Relaxed surfaces of W2Ti3O12 (C2/m)

Miller indices refer to the conventional cell with roughly a = 7.5 Å, b = 7.5 Å, c = 15.2 Å, beta = 97.1°. A slab's termination, or an adsorbate's site, needn't be the most stable one. Unless it was free, the lattice is the bulk crystal's, which may come from another functional.

A (021) slab with H added as an adsorbate (1 H, 96 O, 24 Ti and 16 W atoms, net moment 1 μB), relaxed in r2SCAN+U with the first 46 atoms held:
137
Lattice="7.6123 0 0 3.6284 30.9266 0 0 0 22.0419" pbc="T T F"
O 5.748 0.444 5.89
O 1.935 0.586 5.961
O 3.846 9.903 6.479
O 7.571 9.899 6.522
O 5.667 25.294 6.496
O 9.402 25.328 6.524
O 3.827 27.242 6.549
O 1.976 11.832 6.628
O 7.419 27.262 6.611
O 5.619 11.859 6.671
Ti 7.4 11.613 7.08
W 3.7 11.75 7.12
Ti 9.184 27.099 7.06
W 5.515 27.225 7.11
O 5.736 4.626 7.227
O 1.939 4.71 7.169
O 7.551 20.047 7.242
O 3.752 20.138 7.182
O 9.4 29.009 7.333
O 3.793 6.952 7.447
O 7.575 13.672 7.388
O 5.612 22.379 7.428
O 7.572 6.948 7.488
O 3.782 13.587 7.465
O 9.394 22.382 7.455
O 5.598 28.994 7.507
W 9.38 30.847 7.492
W 1.944 0.251 7.614
Ti 1.868 6.363 7.733
O 1.841 15.549 7.712
O 5.643 15.553 7.713
Ti 3.685 21.823 7.736
O 0.02 -0.001 7.842
O 3.85 0.002 7.836
Ti 5.677 6.399 7.766
Ti 7.495 21.882 7.779
Ti 5.608 24.271 7.944
Ti 3.805 8.819 7.959
Ti 7.624 8.828 8.031
Ti 9.439 24.287 7.996
O 1.874 8.504 8.059
O 5.677 8.45 8.11
W 7.511 15.325 8.106
O 3.691 23.917 8.072
O 7.504 23.863 8.127
W 3.706 15.559 8.17
O 3.761 17.348 7.961
O 1.934 1.939 8.262
O 5.754 1.901 8.254
O 7.569 17.339 8.289
Ti 2.127 3.708 8.743
O 3.687 11.053 8.75
Ti 3.925 19.104 8.718
O 5.484 26.492 8.747
W 5.864 3.589 8.767
O 7.5 10.959 8.776
W 7.67 19.073 8.822
O 9.283 26.447 8.775
O 3.892 3.74 8.935
O 7.629 3.729 8.931
O 5.691 19.131 8.907
O 9.445 19.133 8.911
O 5.691 5.772 9.427
O 3.708 21.114 9.445
O 7.503 21.26 9.424
O 1.897 5.696 9.455
O 7.5 14.963 9.772
O 3.7 15.274 9.845
O 5.567 30.511 9.823
O 9.366 30.565 9.77
O 7.543 8.726 10.022
O 3.744 8.785 9.975
O 5.55 24.347 10.011
O 9.366 24.318 10.038
O 1.742 10.785 10.631
O 5.637 10.794 10.633
O 3.749 18.362 10.592
O 1.96 3.096 10.704
O 3.546 26.426 10.651
O 7.42 26.426 10.656
O 5.753 3.568 10.788
Ti 3.547 10.845 10.829
W 7.416 10.914 10.801
O 7.554 19.241 10.801
Ti 5.342 26.387 10.833
W 9.206 26.46 10.768
O 3.687 12.616 11.303
Ti 1.847 5.768 11.441
O 3.759 6.02 11.445
O 7.55 6.045 11.43
O 7.493 12.59 11.387
Ti 7.446 21.174 11.424
Ti 3.661 21.32 11.399
O 5.608 21.631 11.404
O 9.333 21.634 11.408
O 9.287 28.19 11.358
W 9.395 30.193 11.437
Ti 5.632 5.615 11.51
O 5.465 28.215 11.484
W 5.607 30.042 11.469
Ti 7.52 8.046 11.632
Ti 3.791 8.1 11.597
Ti 9.344 23.606 11.642
Ti 5.602 23.662 11.622
O 1.761 14.432 11.836
O 5.562 14.431 11.847
O 3.572 29.992 11.794
O 7.438 29.978 11.804
O 1.84 7.573 11.931
O 5.656 7.553 11.943
O 7.475 23.153 11.936
O 3.649 23.149 11.963
O 5.634 0.886 12.241
W 3.602 14.276 12.162
W 7.41 14.518 12.174
O 7.48 16.333 12.208
O 3.695 9.731 12.324
O 7.499 9.794 12.304
W 3.761 18.078 12.333
O 5.484 25.33 12.331
O 9.293 25.396 12.287
O 1.827 0.766 12.402
W 1.939 2.725 12.406
O 3.688 16.249 12.383
Ti 5.85 2.854 12.468
Ti 7.7 18.211 12.528
O 3.685 20.093 12.631
O 1.808 4.565 12.846
O 3.658 2.642 12.91
O 7.637 2.639 12.866
O 5.464 18.203 12.918
O 9.567 18.204 12.944
O 5.651 4.609 13.02
O 7.361 20.267 13.118
H 6.496 20.295 13.55
O 3.614 13.831 13.784
O 7.453 14.104 13.809

A (021) slab with H added as an adsorbate (1 H, 96 O, 24 Ti and 16 W atoms, net moment 1 μB), relaxed in r2SCAN+U with the first 46 atoms held:
137
Lattice="7.6123 0 0 3.6284 30.9266 0 0 0 22.0419" pbc="T T F"
O 5.748 0.444 5.89
O 1.935 0.586 5.961
O 3.846 9.903 6.479
O 7.571 9.899 6.522
O 5.667 25.294 6.496
O 9.402 25.328 6.524
O 3.827 27.242 6.549
O 1.976 11.832 6.628
O 7.419 27.262 6.611
O 5.619 11.859 6.671
Ti 7.4 11.613 7.08
W 3.7 11.75 7.12
Ti 9.184 27.099 7.06
W 5.515 27.225 7.11
O 5.736 4.626 7.227
O 1.939 4.71 7.169
O 7.551 20.047 7.242
O 3.752 20.138 7.182
O 9.4 29.009 7.333
O 3.793 6.952 7.447
O 7.575 13.672 7.388
O 5.612 22.379 7.428
O 7.572 6.948 7.488
O 3.782 13.587 7.465
O 9.394 22.382 7.455
O 5.598 28.994 7.507
W 9.38 30.847 7.492
W 1.944 0.251 7.614
Ti 1.868 6.363 7.733
O 1.841 15.549 7.712
O 5.643 15.553 7.713
Ti 3.685 21.823 7.736
O 0.02 -0.001 7.842
O 3.85 0.002 7.836
Ti 5.677 6.399 7.766
Ti 7.495 21.882 7.779
Ti 5.608 24.271 7.944
Ti 3.805 8.819 7.959
Ti 7.624 8.828 8.031
Ti 9.439 24.287 7.996
O 1.874 8.504 8.059
O 5.677 8.45 8.11
W 7.511 15.325 8.106
O 3.691 23.917 8.072
O 7.504 23.863 8.127
W 3.706 15.559 8.17
O 3.764 17.336 7.933
O 7.57 17.318 8.211
O 1.934 1.943 8.254
O 5.754 1.903 8.258
Ti 2.126 3.705 8.745
Ti 3.939 19.104 8.704
O 5.481 26.485 8.743
W 5.863 3.59 8.769
O 7.492 11.005 8.785
O 3.682 11.06 8.751
W 7.684 19.06 8.781
O 9.282 26.449 8.772
O 3.892 3.746 8.937
O 7.628 3.734 8.934
O 5.699 19.091 8.885
O 9.457 19.09 8.878
O 5.689 5.779 9.426
O 3.715 21.096 9.437
O 7.504 21.189 9.403
O 1.895 5.698 9.456
O 7.523 15.004 9.799
O 5.566 30.511 9.823
O 9.366 30.559 9.768
O 3.701 15.298 9.852
O 3.738 8.81 9.976
O 7.537 8.756 10.02
O 5.561 24.344 10.02
O 9.348 24.328 10.038
O 1.73 10.812 10.64
O 5.619 10.833 10.642
O 3.766 18.33 10.568
O 1.964 3.063 10.694
O 3.545 26.424 10.652
O 7.416 26.438 10.655
O 5.752 3.579 10.788
Ti 3.525 10.872 10.824
W 7.397 10.932 10.825
O 7.582 19.103 10.756
Ti 5.343 26.364 10.834
W 9.204 26.456 10.774
O 3.653 12.678 11.253
O 9.346 21.66 11.343
Ti 1.845 5.783 11.441
O 3.755 6.047 11.442
O 7.543 6.068 11.427
Ti 3.662 21.337 11.391
O 5.578 21.631 11.387
O 9.288 28.196 11.362
W 9.395 30.19 11.436
Ti 5.626 5.623 11.513
O 7.485 12.574 11.495
Ti 7.445 21.139 11.532
O 5.462 28.217 11.475
W 5.605 30.034 11.467
Ti 3.786 8.122 11.597
Ti 7.514 8.055 11.626
Ti 5.607 23.64 11.632
Ti 9.326 23.588 11.637
O 5.611 14.503 11.733
O 1.784 14.497 11.797
O 3.572 30.001 11.797
O 7.434 29.986 11.809
O 1.835 7.595 11.933
O 5.649 7.574 11.942
W 7.589 14.627 11.959
O 7.469 23.131 11.996
O 3.64 23.155 11.967
W 3.804 14.33 12.112
O 5.632 0.895 12.229
O 7.458 16.502 12.182
O 3.686 9.763 12.319
O 7.481 9.798 12.319
W 3.748 18.115 12.311
O 5.48 25.321 12.332
O 9.283 25.399 12.286
O 1.823 0.77 12.409
W 1.94 2.71 12.399
O 3.631 16.261 12.402
Ti 5.852 2.854 12.466
Ti 7.692 18.304 12.452
O 3.607 20.064 12.608
O 1.804 4.57 12.818
O 3.656 2.653 12.913
O 7.633 2.651 12.867
O 5.437 18.194 12.871
O 9.476 18.189 12.86
O 5.645 4.621 13.016
O 7.458 20.172 12.988
O 3.809 13.84 13.726
O 7.455 14.293 13.812
H 7.348 13.372 14.08

A (021) slab with H added as an adsorbate (1 H, 96 O, 24 Ti and 16 W atoms, net moment 1 μB), relaxed in r2SCAN+U with the first 46 atoms held:
137
Lattice="7.6123 0 0 3.6284 30.9266 0 0 0 22.0419" pbc="T T F"
O 5.748 0.444 5.89
O 1.935 0.586 5.961
O 3.846 9.903 6.479
O 7.571 9.899 6.522
O 5.667 25.294 6.496
O 9.402 25.328 6.524
O 3.827 27.242 6.549
O 1.976 11.832 6.628
O 7.419 27.262 6.611
O 5.619 11.859 6.671
Ti 7.4 11.613 7.08
W 3.7 11.75 7.12
Ti 9.184 27.099 7.06
W 5.515 27.225 7.11
O 5.736 4.626 7.227
O 1.939 4.71 7.169
O 7.551 20.047 7.242
O 3.752 20.138 7.182
O 9.4 29.009 7.333
O 3.793 6.952 7.447
O 7.575 13.672 7.388
O 5.612 22.379 7.428
O 7.572 6.948 7.488
O 3.782 13.587 7.465
O 9.394 22.382 7.455
O 5.598 28.994 7.507
W 9.38 30.847 7.492
W 1.944 0.251 7.614
Ti 1.868 6.363 7.733
O 1.841 15.549 7.712
O 5.643 15.553 7.713
Ti 3.685 21.823 7.736
O 0.02 -0.001 7.842
O 3.85 0.002 7.836
Ti 5.677 6.399 7.766
Ti 7.495 21.882 7.779
Ti 5.608 24.271 7.944
Ti 3.805 8.819 7.959
Ti 7.624 8.828 8.031
Ti 9.439 24.287 7.996
O 1.874 8.504 8.059
O 5.677 8.45 8.11
W 7.511 15.325 8.106
O 3.691 23.917 8.072
O 7.504 23.863 8.127
W 3.706 15.559 8.17
O 3.764 17.335 7.936
O 7.575 17.317 8.21
O 1.934 1.942 8.258
O 5.754 1.903 8.257
Ti 2.127 3.706 8.744
Ti 3.943 19.106 8.704
O 5.482 26.485 8.743
W 5.864 3.59 8.769
O 7.499 11.002 8.784
O 3.684 11.058 8.75
W 7.687 19.06 8.78
O 9.283 26.448 8.772
O 3.892 3.745 8.936
O 7.629 3.734 8.932
O 5.702 19.09 8.88
O 9.46 19.09 8.878
O 5.69 5.779 9.426
O 3.719 21.095 9.437
O 7.507 21.189 9.403
O 1.896 5.699 9.455
O 7.48 15.005 9.799
O 5.567 30.51 9.821
O 9.367 30.56 9.769
O 3.702 15.294 9.852
O 3.738 8.809 9.976
O 7.546 8.753 10.021
O 5.563 24.343 10.02
O 9.35 24.33 10.038
O 1.74 10.825 10.644
O 5.631 10.816 10.637
O 3.781 18.337 10.568
O 1.964 3.078 10.697
O 3.547 26.424 10.652
O 7.418 26.438 10.655
O 5.752 3.578 10.788
Ti 3.545 10.871 10.824
W 7.409 10.93 10.827
O 7.583 19.101 10.756
Ti 5.345 26.364 10.834
W 9.206 26.455 10.774
O 3.684 12.676 11.249
O 9.352 21.662 11.34
Ti 1.849 5.778 11.443
O 3.758 6.045 11.442
O 7.546 6.066 11.426
Ti 3.668 21.337 11.393
O 5.583 21.63 11.388
O 9.29 28.197 11.361
W 9.396 30.19 11.437
Ti 5.63 5.622 11.512
O 7.471 12.575 11.493
Ti 7.452 21.14 11.531
O 5.463 28.217 11.475
W 5.606 30.034 11.466
Ti 3.787 8.119 11.597
Ti 7.518 8.052 11.625
Ti 5.61 23.64 11.632
Ti 9.33 23.588 11.636
O 1.721 14.503 11.729
O 5.548 14.505 11.79
O 3.574 30.003 11.798
O 7.435 29.986 11.808
O 1.839 7.591 11.934
O 5.652 7.573 11.94
W 7.359 14.629 11.961
O 7.474 23.131 11.996
O 3.645 23.155 11.968
W 3.531 14.333 12.102
O 5.633 0.894 12.233
O 7.452 16.503 12.184
O 3.693 9.761 12.318
O 7.496 9.797 12.321
W 3.765 18.119 12.31
O 5.483 25.321 12.332
O 9.286 25.4 12.286
O 1.827 0.774 12.405
W 1.941 2.714 12.4
O 3.656 16.268 12.397
Ti 5.851 2.854 12.466
Ti 7.703 18.305 12.453
O 3.613 20.067 12.613
O 1.806 4.572 12.826
O 3.659 2.656 12.91
O 7.635 2.652 12.865
O 5.456 18.204 12.868
O 9.489 18.185 12.853
O 5.65 4.622 13.016
O 7.472 20.174 12.988
O 3.519 13.842 13.716
O 7.502 14.285 13.811
H 7.672 13.371 14.067

A (021) slab with H added as an adsorbate (1 H, 96 O, 24 Ti and 16 W atoms, net moment 1 μB), relaxed in r2SCAN+U with the first 46 atoms held:
137
Lattice="7.6123 0 0 3.6284 30.9266 0 0 0 22.0419" pbc="T T F"
O 5.748 0.444 5.89
O 1.935 0.586 5.961
O 3.846 9.903 6.479
O 7.571 9.899 6.522
O 5.667 25.294 6.496
O 9.402 25.328 6.524
O 3.827 27.242 6.549
O 1.976 11.832 6.628
O 7.419 27.262 6.611
O 5.619 11.859 6.671
Ti 7.4 11.613 7.08
W 3.7 11.75 7.12
Ti 9.184 27.099 7.06
W 5.515 27.225 7.11
O 5.736 4.626 7.227
O 1.939 4.71 7.169
O 7.551 20.047 7.242
O 3.752 20.138 7.182
O 9.4 29.009 7.333
O 3.793 6.952 7.447
O 7.575 13.672 7.388
O 5.612 22.379 7.428
O 7.572 6.948 7.488
O 3.782 13.587 7.465
O 9.394 22.382 7.455
O 5.598 28.994 7.507
W 9.38 30.847 7.492
W 1.944 0.251 7.614
Ti 1.868 6.363 7.733
O 1.841 15.549 7.712
O 5.643 15.553 7.713
Ti 3.685 21.823 7.736
O 0.02 -0.001 7.842
O 3.85 0.002 7.836
Ti 5.677 6.399 7.766
Ti 7.495 21.882 7.779
Ti 5.608 24.271 7.944
Ti 3.805 8.819 7.959
Ti 7.624 8.828 8.031
Ti 9.439 24.287 7.996
O 1.874 8.504 8.059
O 5.677 8.45 8.11
W 7.511 15.325 8.106
O 3.691 23.917 8.072
O 7.504 23.863 8.127
W 3.706 15.559 8.17
O 3.763 17.345 7.943
O 1.934 1.948 8.242
O 7.576 17.332 8.196
O 5.754 1.906 8.257
Ti 2.127 3.703 8.746
Ti 3.933 19.109 8.702
O 5.488 26.484 8.742
W 5.863 3.592 8.77
O 7.493 10.982 8.779
O 3.68 11.059 8.751
W 7.676 19.056 8.771
O 9.286 26.454 8.77
O 3.892 3.748 8.941
O 7.629 3.735 8.938
O 5.703 19.101 8.912
O 9.452 19.114 8.902
O 5.689 5.782 9.426
O 3.73 21.104 9.446
O 7.487 21.198 9.405
O 1.895 5.697 9.46
O 7.491 14.991 9.782
O 5.569 30.524 9.828
O 9.369 30.57 9.767
O 3.693 15.298 9.852
O 3.735 8.813 9.978
O 7.541 8.77 10.026
O 5.573 24.341 10.015
O 9.367 24.338 10.035
O 5.621 10.832 10.628
O 1.726 10.853 10.642
O 3.771 18.303 10.564
O 3.557 26.439 10.643
O 1.966 3.021 10.684
O 7.429 26.443 10.657
O 5.753 3.587 10.789
Ti 3.537 10.885 10.829
W 7.4 10.948 10.804
O 7.592 19.071 10.78
Ti 5.354 26.364 10.833
W 9.218 26.466 10.77
O 3.678 12.671 11.294
Ti 1.849 5.805 11.435
O 3.757 6.066 11.443
O 7.541 6.094 11.422
O 7.443 12.637 11.401
Ti 7.539 21.134 11.444
Ti 3.723 21.351 11.413
O 9.4 21.662 11.411
O 9.296 28.208 11.357
W 9.399 30.2 11.435
Ti 5.631 5.636 11.513
O 5.572 21.627 11.486
O 5.471 28.223 11.477
W 5.61 30.038 11.47
Ti 3.787 8.135 11.602
Ti 7.512 8.074 11.633
Ti 5.647 23.641 11.63
Ti 9.35 23.609 11.642
O 1.714 14.458 11.834
O 3.577 30.011 11.795
O 7.441 29.994 11.808
O 1.834 7.614 11.941
O 5.651 7.593 11.95
O 5.529 14.511 11.862
O 3.671 23.172 11.967
O 7.51 23.177 11.966
O 5.636 0.905 12.23
W 3.565 14.317 12.171
W 7.38 14.546 12.156
O 7.462 16.405 12.178
O 3.683 9.779 12.319
O 7.483 9.84 12.302
W 3.754 18.112 12.302
O 5.493 25.325 12.329
O 9.314 25.42 12.286
O 1.829 0.766 12.429
W 1.942 2.704 12.394
O 3.58 16.275 12.448
Ti 7.668 18.23 12.419
Ti 5.853 2.863 12.466
O 3.636 20.021 12.639
O 1.803 4.574 12.785
O 5.467 18.128 12.837
O 9.424 18.206 12.814
O 3.659 2.664 12.911
O 7.636 2.658 12.865
O 5.651 4.635 13.014
O 7.279 20.049 13.182
H 6.39 20.139 13.545
O 3.578 13.836 13.783
O 7.417 14.175 13.798

A (021) slab with H added as an adsorbate (1 H, 96 O, 24 Ti and 16 W atoms, net moment 1 μB), relaxed in r2SCAN+U with the first 46 atoms held:
137
Lattice="7.6123 0 0 3.6284 30.9266 0 0 0 22.0419" pbc="T T F"
O 5.748 0.444 5.89
O 1.935 0.586 5.961
O 3.846 9.903 6.479
O 7.571 9.899 6.522
O 5.667 25.294 6.496
O 9.402 25.328 6.524
O 3.827 27.242 6.549
O 1.976 11.832 6.628
O 7.419 27.262 6.611
O 5.619 11.859 6.671
Ti 7.4 11.613 7.08
W 3.7 11.75 7.12
Ti 9.184 27.099 7.06
W 5.515 27.225 7.11
O 5.736 4.626 7.227
O 1.939 4.71 7.169
O 7.551 20.047 7.242
O 3.752 20.138 7.182
O 9.4 29.009 7.333
O 3.793 6.952 7.447
O 7.575 13.672 7.388
O 5.612 22.379 7.428
O 7.572 6.948 7.488
O 3.782 13.587 7.465
O 9.394 22.382 7.455
O 5.598 28.994 7.507
W 9.38 30.847 7.492
W 1.944 0.251 7.614
Ti 1.868 6.363 7.733
O 1.841 15.549 7.712
O 5.643 15.553 7.713
Ti 3.685 21.823 7.736
O 0.02 -0.001 7.842
O 3.85 0.002 7.836
Ti 5.677 6.399 7.766
Ti 7.495 21.882 7.779
Ti 5.608 24.271 7.944
Ti 3.805 8.819 7.959
Ti 7.624 8.828 8.031
Ti 9.439 24.287 7.996
O 1.874 8.504 8.059
O 5.677 8.45 8.11
W 7.511 15.325 8.106
O 3.691 23.917 8.072
O 7.504 23.863 8.127
W 3.706 15.559 8.17
O 3.737 17.422 8.048
O 1.934 1.946 8.237
O 7.563 17.346 8.17
O 5.753 1.899 8.263
Ti 2.127 3.701 8.744
Ti 3.79 19.106 8.702
W 5.864 3.59 8.769
O 3.686 11.038 8.757
O 7.5 10.952 8.79
W 7.579 19.034 8.771
O 9.279 26.435 8.785
O 5.487 26.492 8.751
O 3.89 3.745 8.938
O 7.629 3.731 8.935
O 5.715 19.118 8.977
O 9.41 19.137 8.967
O 5.691 5.775 9.43
O 3.693 21.229 9.436
O 1.895 5.689 9.464
O 7.484 21.257 9.45
O 7.494 15.018 9.799
O 3.697 15.213 9.849
O 5.563 30.497 9.835
O 9.364 30.527 9.767
O 3.742 8.813 9.991
O 7.54 8.759 10.033
O 5.541 24.317 10.005
O 9.366 24.271 10.029
O 1.962 2.965 10.668
O 1.742 10.86 10.659
O 5.626 10.868 10.651
O 3.548 26.369 10.665
O 7.416 26.364 10.679
O 5.748 3.574 10.781
Ti 3.541 10.891 10.825
W 7.406 10.971 10.789
O 3.782 18.924 10.77
O 7.6 19.129 10.849
Ti 5.338 26.337 10.838
W 9.201 26.418 10.772
O 3.674 12.693 11.333
Ti 1.846 5.817 11.43
O 3.762 6.066 11.45
O 7.545 6.095 11.433
O 7.479 12.671 11.354
Ti 7.443 21.17 11.402
O 9.284 28.141 11.355
W 9.388 30.171 11.438
Ti 5.633 5.646 11.51
Ti 3.652 21.168 11.453
O 5.586 21.523 11.479
O 9.338 21.535 11.473
O 5.465 28.174 11.478
W 5.601 30.006 11.475
Ti 3.791 8.144 11.613
Ti 7.516 8.094 11.645
Ti 9.367 23.545 11.62
Ti 5.561 23.596 11.599
O 1.734 14.57 11.754
O 5.562 14.584 11.762
O 7.439 29.94 11.81
O 3.564 29.951 11.8
O 1.838 7.619 11.948
O 3.645 23.056 11.9
O 7.466 23.077 11.881
O 5.655 7.59 11.96
W 3.584 14.409 12.015
W 7.397 14.601 12.056
O 5.637 0.874 12.213
O 3.642 16.467 12.181
O 7.469 16.49 12.16
O 3.695 9.789 12.323
O 7.489 9.859 12.295
O 5.47 25.246 12.33
O 9.299 25.317 12.283
O 1.825 0.722 12.425
W 1.936 2.684 12.38
W 3.769 18.26 12.419
Ti 5.843 2.859 12.456
Ti 7.698 18.265 12.462
O 7.633 2.629 12.846
O 1.808 4.545 12.757
O 3.658 2.63 12.891
O 9.459 18.271 12.931
O 3.643 20.175 12.95
O 5.655 4.618 13.008
O 5.476 18.251 12.985
O 7.341 20.185 13.14
H 6.44 20.228 13.492
O 3.622 14.13 13.679
O 7.436 14.205 13.695

A (021) slab with H added as an adsorbate (1 H, 96 O, 24 Ti and 16 W atoms, net moment 1 μB), relaxed in r2SCAN+U with the first 46 atoms held:
137
Lattice="7.6123 0 0 3.6284 30.9266 0 0 0 22.0419" pbc="T T F"
O 5.748 0.444 5.89
O 1.935 0.586 5.961
O 3.846 9.903 6.479
O 7.571 9.899 6.522
O 5.667 25.294 6.496
O 9.402 25.328 6.524
O 3.827 27.242 6.549
O 1.976 11.832 6.628
O 7.419 27.262 6.611
O 5.619 11.859 6.671
Ti 7.4 11.613 7.08
W 3.7 11.75 7.12
Ti 9.184 27.099 7.06
W 5.515 27.225 7.11
O 5.736 4.626 7.227
O 1.939 4.71 7.169
O 7.551 20.047 7.242
O 3.752 20.138 7.182
O 9.4 29.009 7.333
O 3.793 6.952 7.447
O 7.575 13.672 7.388
O 5.612 22.379 7.428
O 7.572 6.948 7.488
O 3.782 13.587 7.465
O 9.394 22.382 7.455
O 5.598 28.994 7.507
W 9.38 30.847 7.492
W 1.944 0.251 7.614
Ti 1.868 6.363 7.733
O 1.841 15.549 7.712
O 5.643 15.553 7.713
Ti 3.685 21.823 7.736
O 0.02 -0.001 7.842
O 3.85 0.002 7.836
Ti 5.677 6.399 7.766
Ti 7.495 21.882 7.779
Ti 5.608 24.271 7.944
Ti 3.805 8.819 7.959
Ti 7.624 8.828 8.031
Ti 9.439 24.287 7.996
O 1.874 8.504 8.059
O 5.677 8.45 8.11
W 7.511 15.325 8.106
O 3.691 23.917 8.072
O 7.504 23.863 8.127
W 3.706 15.559 8.17
O 1.934 1.944 8.244
O 7.563 17.325 8.192
O 3.758 17.353 8.195
O 5.754 1.896 8.266
Ti 2.129 3.702 8.742
O 5.49 26.484 8.747
W 5.866 3.587 8.767
O 7.501 10.969 8.779
O 3.686 11.054 8.753
W 7.655 19.042 8.773
Ti 3.906 19.223 8.8
O 9.281 26.425 8.783
O 3.892 3.744 8.934
O 7.63 3.73 8.931
O 5.7 19.11 8.94
O 9.433 19.104 8.892
O 5.692 5.775 9.427
O 3.723 21.205 9.403
O 7.512 21.212 9.435
O 1.896 5.689 9.46
O 7.5 14.982 9.778
O 3.692 15.152 9.823
O 5.564 30.482 9.827
O 9.366 30.504 9.765
O 3.742 8.795 9.976
O 7.547 8.752 10.026
O 5.534 24.309 10.001
O 9.384 24.26 10.026
O 1.741 10.837 10.642
O 5.638 10.822 10.632
O 1.966 2.996 10.673
O 3.554 26.365 10.668
O 7.422 26.35 10.676
O 5.751 3.569 10.78
Ti 3.558 10.887 10.837
W 7.42 10.935 10.805
O 3.69 19.137 10.829
O 7.589 19.1 10.774
Ti 5.345 26.305 10.836
W 9.206 26.393 10.779
O 3.701 12.65 11.333
Ti 1.85 5.786 11.437
O 3.762 6.043 11.448
O 7.546 6.071 11.43
O 7.472 12.622 11.401
Ti 7.446 21.169 11.418
O 9.285 28.127 11.364
W 9.391 30.147 11.435
Ti 5.631 5.62 11.514
O 5.597 21.5 11.463
O 9.35 21.5 11.504
O 5.474 28.166 11.466
W 5.602 29.989 11.467
Ti 3.79 8.123 11.599
Ti 7.517 8.059 11.633
Ti 3.657 21.044 11.555
Ti 9.412 23.509 11.614
Ti 5.542 23.562 11.591
O 1.74 14.454 11.814
O 5.565 14.5 11.822
O 3.57 29.941 11.797
O 7.438 29.938 11.808
O 1.839 7.594 11.94
O 5.656 7.571 11.947
O 3.653 23.047 11.911
O 7.473 23.054 11.86
W 3.583 14.348 12.133
W 7.398 14.538 12.133
O 7.506 16.398 12.126
O 5.642 0.859 12.204
O 3.697 9.762 12.32
O 7.496 9.82 12.303
O 3.645 16.309 12.303
O 5.481 25.222 12.323
O 9.303 25.293 12.279
O 1.824 0.723 12.41
W 1.941 2.671 12.379
Ti 7.724 18.209 12.399
Ti 5.849 2.836 12.452
W 3.861 18.151 12.451
O 7.633 2.619 12.844
O 1.808 4.534 12.78
O 9.442 18.22 12.784
O 3.661 2.617 12.89
O 5.596 18.149 12.889
O 5.652 4.599 13.008
O 3.76 20.15 13.046
O 7.354 20.134 13.104
H 6.449 20.156 13.451
O 3.616 13.945 13.768
O 7.43 14.192 13.782

A (021) slab (96 O, 24 Ti and 16 W atoms), relaxed in r2SCAN+U with the first 46 atoms held:
136
Lattice="7.6123 0 0 3.6284 30.9266 0 0 0 22.0419" pbc="T T F"
O 5.748 0.444 5.89
O 1.935 0.586 5.961
O 3.846 9.903 6.479
O 7.571 9.899 6.522
O 5.667 25.294 6.496
O 9.402 25.328 6.524
O 3.827 27.242 6.549
O 1.976 11.832 6.628
O 7.419 27.262 6.611
O 5.619 11.859 6.671
Ti 7.4 11.613 7.08
W 3.7 11.75 7.12
Ti 9.184 27.099 7.06
W 5.515 27.225 7.11
O 5.736 4.626 7.227
O 1.939 4.71 7.169
O 7.551 20.047 7.242
O 3.752 20.138 7.182
O 9.4 29.009 7.333
O 3.793 6.952 7.447
O 7.575 13.672 7.388
O 5.612 22.379 7.428
O 7.572 6.948 7.488
O 3.782 13.587 7.465
O 9.394 22.382 7.455
O 5.598 28.994 7.507
W 9.38 30.847 7.492
W 1.944 0.251 7.614
Ti 1.868 6.363 7.733
O 1.841 15.549 7.712
O 5.643 15.553 7.713
Ti 3.685 21.823 7.736
O 0.02 -0.001 7.842
O 3.85 0.002 7.836
Ti 5.677 6.399 7.766
Ti 7.495 21.882 7.779
Ti 5.608 24.271 7.944
Ti 3.805 8.819 7.959
Ti 7.624 8.828 8.031
Ti 9.439 24.287 7.996
O 1.874 8.504 8.059
O 5.677 8.45 8.11
W 7.511 15.325 8.106
O 3.691 23.917 8.072
O 7.504 23.863 8.127
W 3.706 15.559 8.17
O 3.764 17.343 7.926
O 1.935 1.947 8.239
O 7.575 17.33 8.189
O 5.754 1.904 8.259
Ti 2.127 3.702 8.746
Ti 3.942 19.094 8.695
O 5.482 26.485 8.743
W 5.864 3.591 8.771
O 7.497 10.99 8.78
O 3.683 11.061 8.751
W 7.685 19.053 8.769
O 9.284 26.447 8.772
O 3.891 3.748 8.939
O 7.629 3.734 8.936
O 5.703 19.1 8.892
O 9.458 19.101 8.89
O 5.69 5.781 9.427
O 3.717 21.101 9.44
O 7.505 21.197 9.409
O 1.895 5.696 9.46
O 7.498 15.001 9.783
O 5.566 30.525 9.83
O 9.366 30.561 9.765
O 3.696 15.307 9.852
O 3.741 8.816 9.977
O 7.541 8.763 10.021
O 5.561 24.338 10.018
O 9.351 24.322 10.036
O 1.734 10.849 10.636
O 5.628 10.857 10.63
O 3.78 18.307 10.559
O 1.964 3.004 10.679
O 3.547 26.418 10.652
O 7.417 26.433 10.653
O 5.751 3.586 10.786
Ti 3.539 10.893 10.828
W 7.406 10.982 10.809
O 7.579 19.087 10.751
Ti 5.342 26.372 10.835
W 9.203 26.46 10.772
O 3.67 12.681 11.286
O 9.35 21.659 11.345
Ti 1.844 5.818 11.432
O 3.76 6.071 11.443
O 7.544 6.1 11.425
O 7.473 12.658 11.405
Ti 3.664 21.333 11.389
O 5.582 21.627 11.393
O 9.29 28.193 11.356
W 9.394 30.199 11.435
Ti 5.631 5.649 11.511
Ti 7.449 21.158 11.518
O 5.462 28.216 11.476
W 5.606 30.038 11.473
Ti 3.79 8.143 11.602
Ti 7.515 8.094 11.632
Ti 5.605 23.645 11.631
Ti 9.334 23.594 11.636
O 1.736 14.504 11.846
O 3.57 29.999 11.795
O 7.438 29.98 11.807
O 1.837 7.623 11.938
O 5.653 7.597 11.949
O 5.548 14.512 11.855
O 7.472 23.125 11.991
O 3.644 23.152 11.964
O 5.632 0.902 12.222
W 3.592 14.323 12.17
W 7.403 14.617 12.17
O 7.452 16.454 12.207
O 3.691 9.785 12.318
O 7.488 9.855 12.299
W 3.78 18.114 12.3
O 5.484 25.321 12.332
O 9.285 25.398 12.285
O 1.826 0.755 12.431
W 1.939 2.706 12.39
Ti 7.699 18.339 12.433
Ti 5.849 2.871 12.463
O 3.646 16.285 12.453
O 3.612 20.056 12.609
O 1.804 4.569 12.775
O 5.485 18.208 12.824
O 9.463 18.194 12.811
O 3.657 2.656 12.905
O 7.634 2.653 12.859
O 5.651 4.636 13.01
O 7.477 20.165 12.978
O 3.603 13.836 13.78
O 7.433 14.225 13.808
